Relaxed structures: F-43m AlAs(110) on Pnnm InS(010)

4 cells of AlAs(110) on 5 of InS(010), with [1-10] along [001]; the film is strained by −1.0% and −1.3% in the plane and +0.7% along its normal. The learned potential PET-MAD placed the film on the substrate, for up to three pairs of terminations. DFT then relaxed up to 6 Å on each side of the interface, with the rest of the substrate held and the rest of the film rigid, and the same atoms of each slab alone.

The interface (36 Al, 36 As, 50 In and 50 S atoms), relaxed in r2SCAN+rVV10:
172
Lattice="3.9544 0 0 0 22.4384 0 0 0 57.6" pbc="T T F"
S 1.962 1.84 6.96
S 1.962 6.327 6.96
S 1.962 10.815 6.96
S 1.962 15.303 6.96
S 1.962 19.79 6.96
In 3.935 0.785 7.944
In 3.935 5.273 7.944
In 3.935 9.761 7.944
In 3.935 14.248 7.944
In 3.935 18.736 7.944
In 0.001 3.924 10.371
In 0.001 8.412 10.371
In 0.001 12.9 10.371
In 0.001 17.387 10.371
In 0.001 21.875 10.371
S 1.977 2.329 10.707
S 1.977 6.816 10.707
S 1.977 11.304 10.707
S 1.977 15.792 10.707
S 1.977 20.279 10.707
S 0 0.085 12.803
S 0 4.572 12.803
S 0 9.06 12.803
S 0 13.548 12.803
S 0 18.035 12.803
In 1.977 1.684 13.164
In 1.977 6.171 13.164
In 1.977 10.659 13.164
In 1.977 15.147 13.164
In 1.977 19.634 13.164
In 1.977 2.804 15.714
In 1.977 7.292 15.714
In 1.977 11.779 15.714
In 1.977 16.267 15.714
In 1.977 20.755 15.714
S 0 4.403 16.075
S 0 8.891 16.075
S 0 13.378 16.075
S 0 17.866 16.075
S 0 22.354 16.075
S 1.977 2.159 18.153
S 1.977 6.647 18.153
S 1.977 11.135 18.153
S 1.977 15.622 18.153
S 1.977 20.11 18.153
In 0 0.56 18.514
In 0 5.048 18.514
In 0 9.535 18.514
In 0 14.023 18.514
In 0 18.511 18.514
In 0 3.928 21.064
In 0 8.415 21.064
In 0 12.903 21.064
In 0 17.391 21.064
In 0 21.878 21.064
S 1.977 2.328 21.425
S 1.977 6.816 21.425
S 1.977 11.304 21.425
S 1.977 15.792 21.425
S 1.977 20.279 21.425
S 0 0.085 23.503
S 0 4.572 23.503
S 0 9.06 23.503
S 0 13.548 23.503
S 0 18.035 23.503
In 1.977 1.684 23.864
In 1.977 6.171 23.864
In 1.977 10.659 23.864
In 1.977 15.147 23.864
In 1.977 19.634 23.864
In 1.977 2.804 26.414
In 1.977 7.292 26.414
In 1.977 11.779 26.414
In 1.977 16.267 26.414
In 1.977 20.755 26.414
S 0 4.403 26.775
S 0 8.891 26.775
S 0 13.378 26.775
S 0 17.866 26.775
S 0 22.354 26.775
S 1.974 15.722 28.835
S 1.982 20.244 28.819
S 1.978 2.075 28.886
S 1.976 6.54 28.898
S 1.976 11.175 28.889
In 0.009 18.633 29.039
In 0.002 0.434 29.22
In 3.951 14.159 29.248
In 3.953 4.918 29.296
In 3.953 9.588 29.259
In 3.926 18.117 31.609
In 3.945 21.585 31.729
In 0 3.521 31.876
In 3.951 8.635 31.947
In 3.947 13.912 32.093
S 1.952 16.586 32.151
S 1.978 1.845 32.323
S 1.973 7.028 32.27
S 1.977 19.898 32.278
S 1.969 12.317 32.353
As 3.951 4.619 34.293
Al 1.974 6.019 34.293
As 3.947 9.953 34.275
Al 1.978 0.776 34.38
Al 1.97 11.353 34.361
Al 1.96 16.618 34.409
As 0.001 21.825 34.364
As 3.938 15.25 34.467
As 1.97 18.493 36.07
Al 3.948 19.989 36.074
Al 3.949 8.671 36.334
Al 3.951 3.289 36.363
As 1.972 7.291 36.356
As 1.967 12.694 36.415
As 1.974 1.924 36.474
Al 3.944 14.075 36.522
Al 1.97 17.184 38.243
As 3.948 21.267 38.238
Al 1.971 0.292 38.313
As 3.947 15.727 38.334
As 3.949 4.567 38.409
Al 1.972 5.937 38.368
As 3.947 10.033 38.36
Al 1.97 11.407 38.427
As 1.971 1.68 40.355
Al 3.947 3.099 40.355
As 1.971 7.29 40.355
Al 3.947 8.709 40.355
As 1.971 12.899 40.355
Al 3.947 14.319 40.355
As 1.971 18.509 40.355
Al 3.947 19.928 40.355
Al 1.97 0.294 42.374
As 3.948 4.485 42.374
Al 1.97 5.904 42.374
As 3.948 10.094 42.374
Al 1.97 11.514 42.374
As 3.948 15.704 42.374
Al 1.97 17.123 42.374
As 3.948 21.314 42.374
As 1.971 1.68 44.392
Al 3.947 3.099 44.392
As 1.971 7.29 44.392
Al 3.947 8.709 44.392
As 1.971 12.899 44.392
Al 3.947 14.319 44.392
As 1.971 18.509 44.392
Al 3.947 19.928 44.392
Al 1.972 0.274 46.384
As 3.95 4.453 46.432
Al 1.972 5.884 46.384
As 3.95 10.063 46.432
Al 1.972 11.493 46.384
As 3.95 15.673 46.432
Al 1.972 17.103 46.384
As 3.95 21.282 46.432
As 1.975 1.684 48.395
As 1.975 7.294 48.395
As 1.975 12.903 48.395
As 1.975 18.513 48.395
Al 3.954 3.111 48.524
Al 3.954 8.72 48.524
Al 3.954 14.33 48.524
Al 3.954 19.939 48.524
Al 1.969 5.463 49.968
Al 1.969 11.072 49.968
Al 1.969 16.682 49.968
Al 1.969 22.292 49.968
As 3.948 4.302 50.67
As 3.948 9.912 50.67
As 3.948 15.521 50.67
As 3.948 21.131 50.67

The strained slab of F-43m AlAs(110) alone (36 Al and 36 As atoms), relaxed in r2SCAN+rVV10:
72
Lattice="3.9544 0 0 0 22.4384 0 0 0 30.24" pbc="T T F"
As 3.947 4.311 6.812
As 3.947 9.921 6.812
As 3.947 15.531 6.812
As 3.947 21.141 6.811
Al 1.97 5.486 7.505
Al 1.97 11.096 7.504
Al 1.97 16.706 7.505
Al 1.97 22.315 7.504
Al 3.948 3.126 8.968
Al 3.948 8.736 8.968
Al 3.948 14.346 8.968
Al 3.948 19.955 8.968
As 1.971 1.696 9.086
As 1.971 7.306 9.087
As 1.971 12.916 9.086
As 1.971 18.526 9.086
Al 1.971 0.29 11.104
As 3.948 4.466 11.057
Al 1.971 5.899 11.104
As 3.948 10.076 11.056
Al 1.971 11.509 11.104
As 3.948 15.685 11.057
Al 1.971 17.119 11.104
As 3.948 21.295 11.056
As 1.971 1.688 13.1
Al 3.947 3.108 13.1
As 1.971 7.298 13.1
Al 3.947 8.717 13.1
As 1.971 12.908 13.1
Al 3.947 14.327 13.1
As 1.971 18.517 13.1
Al 3.947 19.937 13.1
Al 1.97 0.303 15.119
As 3.948 4.493 15.119
Al 1.97 5.913 15.119
As 3.948 10.103 15.119
Al 1.97 11.522 15.119
As 3.948 15.712 15.119
Al 1.97 17.132 15.119
As 3.948 21.322 15.119
As 1.971 1.688 17.137
Al 3.947 3.108 17.137
As 1.971 7.298 17.137
Al 3.947 8.717 17.137
As 1.971 12.908 17.137
Al 3.947 14.327 17.137
As 1.971 18.517 17.137
Al 3.947 19.937 17.137
Al 1.972 0.283 19.129
Al 1.972 5.892 19.129
Al 1.972 11.502 19.129
Al 1.972 17.111 19.129
As 3.95 4.462 19.177
As 3.95 10.072 19.177
As 3.95 15.681 19.177
As 3.95 21.291 19.177
As 1.976 1.693 21.14
As 1.976 7.302 21.14
As 1.976 12.912 21.14
As 1.976 18.521 21.14
Al 3.954 3.119 21.269
Al 3.954 8.729 21.269
Al 3.954 14.338 21.269
Al 3.954 19.948 21.269
Al 1.97 5.471 22.713
Al 1.97 11.081 22.713
Al 1.97 16.691 22.713
Al 1.97 22.3 22.713
As 3.948 4.311 23.415
As 3.948 9.92 23.415
As 3.948 15.53 23.415
As 3.948 21.139 23.415
